Relaxed structures from a DFT study of SiHCl3 adsorbed on Si-terminated CoSi2(111) precovered with 9.0 Cl per nm²

They can include metastable forms and reference structures, such as a clean host or a free molecule. Learned potentials proposed many of the starting structures, and made any amorphous part.

A slab (Cl13Co36HSi73), relaxed in rev-vdW-DF2 with the first 54 atoms held:
123
Lattice="11.3475 0 0 -5.6737 9.8272 0 0 0 30" pbc="T T F"
Si 0 2.184 6
Si 3.783 2.184 6
Si 7.565 2.184 6
Si -1.891 5.46 6
Si 1.891 5.46 6
Si 5.674 5.46 6
Si -3.782 8.735 6
Si 0 8.735 6
Si 3.783 8.735 6
Co 1.891 1.092 6.772
Co 5.674 1.092 6.772
Co 9.456 1.092 6.772
Co 0 4.368 6.772
Co 3.783 4.368 6.772
Co 7.565 4.368 6.772
Co -1.891 7.643 6.772
Co 1.891 7.643 6.772
Co 5.674 7.643 6.772
Si 0 0 7.544
Si 3.783 0 7.544
Si 7.565 0 7.544
Si -1.891 3.276 7.544
Si 1.891 3.276 7.544
Si 5.674 3.276 7.544
Si -3.783 6.552 7.544
Si 0 6.552 7.544
Si 3.783 6.552 7.544
Si 1.891 1.092 9.088
Si 5.674 1.092 9.088
Si 9.456 1.092 9.088
Si 0 4.368 9.088
Si 3.783 4.368 9.088
Si 7.565 4.368 9.088
Si -1.891 7.643 9.088
Si 1.891 7.643 9.088
Si 5.674 7.643 9.088
Co 0 0 9.861
Co 3.783 0 9.861
Co 7.565 0 9.861
Co -1.891 3.276 9.861
Co 1.891 3.276 9.861
Co 5.674 3.276 9.861
Co -3.783 6.552 9.861
Co 0 6.552 9.861
Co 3.783 6.552 9.861
Si 0 2.184 10.633
Si 3.783 2.184 10.633
Si 7.565 2.184 10.633
Si -1.891 5.46 10.633
Si 1.891 5.46 10.633
Si 5.674 5.46 10.633
Si -3.782 8.735 10.633
Si 0 8.735 10.633
Si 3.783 8.735 10.633
Si -1.885 3.265 12.133
Si 1.873 3.26 12.145
Si 5.667 3.266 12.129
Si 3.779 6.535 12.142
Si 7.575 6.525 12.139
Si -1.9 9.795 12.137
Si 1.888 9.801 12.134
Si 5.675 9.799 12.141
Si -0.008 6.524 12.152
Co -0.019 2.164 13.026
Co 3.754 2.159 12.996
Co 7.549 2.166 12.996
Co 1.871 5.443 13.015
Co 5.659 5.435 13.012
Co -3.789 8.692 13.029
Co -0.018 8.71 13.015
Co 3.758 8.702 13.019
Co -1.889 5.43 13.053
Si 1.879 1.06 13.525
Si 5.662 1.098 13.505
Si 9.449 1.067 13.507
Si 3.773 4.359 13.53
Si 7.559 4.359 13.528
Si 5.667 7.627 13.548
Si 0.015 4.346 13.621
Si -1.882 7.624 13.588
Si 1.886 7.625 13.58
Si 4.52 2.589 15.235
Si 8.3 2.579 15.23
Si 0.734 9.214 15.173
Si 0.737 2.551 15.299
Si 6.401 5.849 15.304
Si -1.131 5.878 15.308
Si 2.588 5.869 15.282
Si -3.029 9.098 15.315
Si 4.477 9.089 15.314
Co 2.652 1.47 15.565
Co 6.423 1.533 15.592
Co 10.205 1.465 15.561
Co 4.504 4.786 15.6
Co 8.323 4.776 15.592
Co 6.414 8.04 15.621
Co -1.071 8.077 15.703
Co 2.55 8.07 15.723
Co 0.742 4.688 15.791
Si 0.749 0.395 16.596
Si 4.534 0.46 16.61
Si 8.313 0.472 16.627
Si -1.248 3.587 16.606
Si 2.725 3.585 16.608
Si 6.428 3.693 16.616
Si -3.025 6.947 16.63
Si 4.503 6.942 16.641
Si 0.75 7.642 17.187
Cl 0.752 5.614 17.86
Cl 4.285 0.626 18.646
Cl 0.719 0.39 18.656
Cl 8.528 0.637 18.666
Cl -1.348 3.516 18.67
Cl 2.793 3.495 18.672
Cl 6.392 3.705 18.678
Cl -3.043 6.905 18.695
Cl 4.468 6.923 18.707
Cl 0.74 8.239 19.183
H -1.968 8.573 21.138
Cl 2.485 1.277 21.837
Cl 6.589 8.158 21.797
Si -2.961 9.087 22.101
Cl -2.32 8.722 24.006

A slab (Cl13Co36HSi73), relaxed in rev-vdW-DF2 with the first 54 atoms held:
123
Lattice="11.3475 0 0 -5.6737 9.8272 0 0 0 30" pbc="T T F"
Si 0 2.184 6
Si 3.783 2.184 6
Si 7.565 2.184 6
Si -1.891 5.46 6
Si 1.891 5.46 6
Si 5.674 5.46 6
Si -3.782 8.735 6
Si 0 8.735 6
Si 3.783 8.735 6
Co 1.891 1.092 6.772
Co 5.674 1.092 6.772
Co 9.456 1.092 6.772
Co 0 4.368 6.772
Co 3.783 4.368 6.772
Co 7.565 4.368 6.772
Co -1.891 7.643 6.772
Co 1.891 7.643 6.772
Co 5.674 7.643 6.772
Si 0 0 7.544
Si 3.783 0 7.544
Si 7.565 0 7.544
Si -1.891 3.276 7.544
Si 1.891 3.276 7.544
Si 5.674 3.276 7.544
Si -3.783 6.552 7.544
Si 0 6.552 7.544
Si 3.783 6.552 7.544
Si 1.891 1.092 9.088
Si 5.674 1.092 9.088
Si 9.456 1.092 9.088
Si 0 4.368 9.088
Si 3.783 4.368 9.088
Si 7.565 4.368 9.088
Si -1.891 7.643 9.088
Si 1.891 7.643 9.088
Si 5.674 7.643 9.088
Co 0 0 9.861
Co 3.783 0 9.861
Co 7.565 0 9.861
Co -1.891 3.276 9.861
Co 1.891 3.276 9.861
Co 5.674 3.276 9.861
Co -3.783 6.552 9.861
Co 0 6.552 9.861
Co 3.783 6.552 9.861
Si 0 2.184 10.633
Si 3.783 2.184 10.633
Si 7.565 2.184 10.633
Si -1.891 5.46 10.633
Si 1.891 5.46 10.633
Si 5.674 5.46 10.633
Si -3.782 8.735 10.633
Si 0 8.735 10.633
Si 3.783 8.735 10.633
Si -1.885 3.265 12.133
Si 1.874 3.26 12.144
Si 5.668 3.265 12.128
Si 3.779 6.536 12.142
Si 7.575 6.525 12.139
Si -1.899 9.795 12.137
Si 1.888 9.801 12.134
Si 5.675 9.799 12.141
Si -0.008 6.524 12.152
Co -0.019 2.164 13.025
Co 3.755 2.158 12.996
Co 7.55 2.166 12.997
Co 1.871 5.443 13.015
Co 5.659 5.436 13.011
Co -3.789 8.692 13.03
Co -0.018 8.711 13.016
Co 3.758 8.702 13.02
Co -1.889 5.431 13.053
Si 1.88 1.06 13.525
Si 5.663 1.098 13.507
Si 9.45 1.067 13.508
Si 3.773 4.359 13.528
Si 7.559 4.36 13.528
Si 5.668 7.627 13.55
Si 0.014 4.346 13.619
Si -1.882 7.624 13.589
Si 1.886 7.626 13.58
Si 4.521 2.589 15.234
Si 8.299 2.58 15.23
Si 0.734 9.214 15.175
Si 0.739 2.551 15.298
Si -1.131 5.88 15.308
Si 2.59 5.871 15.28
Si 6.402 5.853 15.303
Si -3.028 9.098 15.318
Si 4.478 9.091 15.314
Co 2.653 1.469 15.564
Co 6.423 1.532 15.595
Co 10.206 1.466 15.562
Co 4.506 4.788 15.595
Co 8.322 4.779 15.591
Co 6.415 8.043 15.624
Co -1.071 8.077 15.704
Co 2.552 8.071 15.722
Co 0.743 4.689 15.787
Si 0.75 0.397 16.599
Si 4.534 0.461 16.617
Si 8.315 0.473 16.628
Si -1.247 3.591 16.596
Si 2.727 3.588 16.597
Si 6.427 3.695 16.614
Si -3.025 6.948 16.638
Si 4.503 6.942 16.64
Si 0.754 7.64 17.188
Cl 0.757 5.61 17.857
Cl 0.73 0.392 18.663
Cl 4.279 0.613 18.653
Cl 8.532 0.64 18.669
Cl -1.364 3.533 18.66
Cl 2.807 3.5 18.658
Cl 6.39 3.707 18.677
Cl -3.031 6.918 18.703
Cl 4.459 6.916 18.706
Cl 0.747 8.235 19.182
H -0.362 2.126 21.196
Cl 0.8 4.757 21.544
Cl 2.438 1.861 21.876
Si 0.623 2.787 22.073
Cl 0.005 2.662 24.015
